Relaxed surfaces of BeHg3Te4 (I-42m)

Miller indices refer to the conventional cell with roughly a = 6.2 Å, c = 12.4 Å. A slab's termination, or an adsorbate's site, needn't be the most stable one. Unless it was free, the lattice is the bulk crystal's, which may come from another functional.

A (001) slab (3 Be, 9 Hg and 12 Te atoms), relaxed in r2SCAN+rVV10:
24
Lattice="6.2142 0 0 0 6.2142 0 0 0 32.7715" pbc="T T F"
Hg 0 3.107 8.163
Te 4.569 1.09 8.455
Te 1.646 5.124 8.455
Be 0 0 9.986
Hg 3.107 3.107 9.975
Te 1.337 1.443 11.464
Te 4.877 4.771 11.464
Hg 3.107 0 13.08
Hg 0 3.107 13.302
Te 4.464 1.683 14.929
Te 1.75 4.531 14.929
Hg 0 0 16.386
Be 3.107 3.107 16.386
Te 1.75 1.683 17.843
Te 4.464 4.531 17.843
Hg 0 3.107 19.47
Hg 3.107 0 19.692
Te 4.877 1.443 21.307
Te 1.337 4.771 21.307
Be 0 0 22.785
Hg 3.107 3.107 22.796
Te 1.646 1.09 24.316
Te 4.569 5.124 24.316
Hg 0 3.107 24.608

A (102) slab (5 Be, 15 Hg and 20 Te atoms), relaxed in r2SCAN+rVV10:
40
Lattice="6.2142 0 0 0 17.5147 0 0 0 23.4469" pbc="T T F"
Te 1.534 4.418 6.771
Te 1.572 9.077 7
Te 1.699 12.875 6.99
Te 1.2 17.482 7.257
Hg 2.741 6.705 7.73
Hg 2.804 2.168 7.779
Be 2.774 10.942 7.834
Hg 2.764 15.284 7.793
Hg 0.324 4.418 9.28
Hg 0.218 13.129 9.349
Hg 0.124 8.753 9.401
Te 4.573 10.982 9.36
Be 0.088 17.501 9.414
Te 4.976 2.033 9.471
Te 4.911 15.501 9.504
Te 4.645 6.51 9.711
Te 1.432 0.022 11.51
Hg 3.213 2.191 11.631
Te 1.78 4.593 11.71
Be 3.254 6.553 11.723
Te 1.78 8.512 11.737
Hg 3.167 15.31 11.723
Hg 3.213 10.915 11.816
Te 1.432 13.083 11.937
Te 4.645 6.595 13.736
Te 4.911 15.119 13.943
Hg 0.124 4.352 14.046
Te 4.976 11.072 13.976
Be 0.088 13.119 14.033
Te 4.573 2.123 14.087
Hg 0.218 17.491 14.098
Hg 0.324 8.687 14.167
Be 2.774 2.163 15.613
Hg 2.741 6.4 15.717
Hg 2.804 10.937 15.668
Hg 2.764 15.336 15.654
Te 1.2 13.138 16.19
Te 1.572 4.028 16.447
Te 1.699 0.23 16.457
Te 1.534 8.688 16.676

A (110) slab (3 Be, 9 Hg and 12 Te atoms), relaxed in r2SCAN+rVV10 with the first 8 atoms held:
24
Lattice="7.5752 0 0 -2.4775 7.1586 0 0 0 25.4775" pbc="T T F"
Te 3.692 2.766 11.524
Hg 3.788 0 11.756
Hg -1.239 3.579 11.756
Te -1.335 6.345 11.989
Be 0 0 13.953
Te -0.003 2.414 13.953
Hg 2.549 3.579 13.953
Te 2.815 6.372 13.953
Te -1.403 6.393 6.817
Te 3.502 2.9 7.307
Hg 3.447 0.202 7.824
Hg 6.034 3.835 7.824
Be 2.573 3.562 9.445
Hg -2.296 7.029 9.394
Te 0.275 2.732 9.543
Te 2.606 6.005 9.543
Te -1.269 6.298 15.886
Hg -1.119 3.508 16.333
Hg 1.417 7.069 16.333
Te 3.724 2.742 16.399
Hg 7.231 0.245 17.933
Be 2.239 3.8 17.908
Te 0.196 2.865 18.724
Te 2.454 6.037 18.724

A (101) slab (6 Be, 18 Hg and 24 Te atoms), relaxed in r2SCAN+rVV10:
48
Lattice="6.2142 0 0 0 13.8173 0 0 0 30.9107" pbc="T T F"
Te 0.937 10.537 7.453
Te 4.22 3.343 7.666
Hg 0.029 4.968 8.108
Hg 2.99 9.515 8.671
Te 4.633 12.815 8.829
Hg 5.884 1.393 8.963
Te 2.086 6.284 9.113
Be 0.024 11.138 9.59
Be 3.15 4.156 9.739
Te 4.965 9.148 10.443
Te 1.743 2.301 10.511
Hg 3.269 13.731 11.035
Hg 0.213 6.721 11.191
Te 1.38 11.727 11.591
Te 4.575 4.695 11.679
Hg 3.182 9.752 12.537
Hg 0.046 2.654 12.803
Te 4.468 0.632 13.506
Te 1.412 7.708 13.524
Hg 3.163 5.589 13.941
Hg 0.047 12.308 13.967
Te 1.804 3.278 14.879
Te 4.787 10.108 14.864
Be 3.114 1.308 15.435
Be 0.007 8.239 15.476
Te 4.911 6.269 16.032
Te 1.68 13.256 16.047
Hg 3.154 11.056 16.944
Hg 0.056 3.958 16.97
Te 4.519 1.838 17.387
Te 1.361 8.915 17.405
Hg 3.153 6.893 18.108
Hg 0.075 13.612 18.374
Te 1.468 4.852 19.231
Te 4.487 11.637 19.32
Hg 3.32 2.826 19.72
Hg 0.162 9.633 19.876
Te 4.85 7.246 20.4
Te 1.858 0.399 20.468
Be 0.042 5.391 21.172
Be 3.132 12.226 21.321
Te 5.193 3.263 21.797
Hg 2.777 8.154 21.948
Te 1.526 10.549 22.082
Hg 6.097 0.032 22.239
Hg 3.136 4.579 22.803
Te 1.113 6.204 23.245
Te 4.044 12.827 23.458

A (001) slab (4 Be, 12 Hg and 16 Te atoms), relaxed in r2SCAN+rVV10 with the first 10 atoms held:
32
Lattice="6.2142 0 0 0 6.2142 0 0 0 38.942" pbc="T T F"
Hg 0 0 16.386
Be 3.107 3.107 16.386
Te 1.718 1.718 17.789
Te 4.496 4.496 17.789
Hg 3.107 0 19.471
Hg 0 3.107 19.471
Te 4.825 1.389 21.153
Te 1.389 4.825 21.153
Be 0 0 22.556
Hg 3.107 3.107 22.556
Hg 0 3.107 8.157
Te 4.566 1.09 8.456
Te 1.648 5.124 8.456
Be 0 0 9.987
Hg 3.107 3.107 9.978
Te 1.333 1.447 11.464
Te 4.881 4.768 11.464
Hg 3.107 0 13.067
Hg 0 3.107 13.314
Te 4.457 1.675 14.922
Te 1.757 4.539 14.922
Te 1.35 1.432 24.02
Te 4.864 4.782 24.02
Hg 3.107 0 25.628
Hg 0 3.107 25.875
Te 4.44 1.661 27.478
Te 1.774 4.554 27.478
Hg 0 0 28.964
Be 3.107 3.107 28.955
Te 1.459 2.017 30.486
Te 4.755 4.197 30.486
Hg 3.107 0 30.785
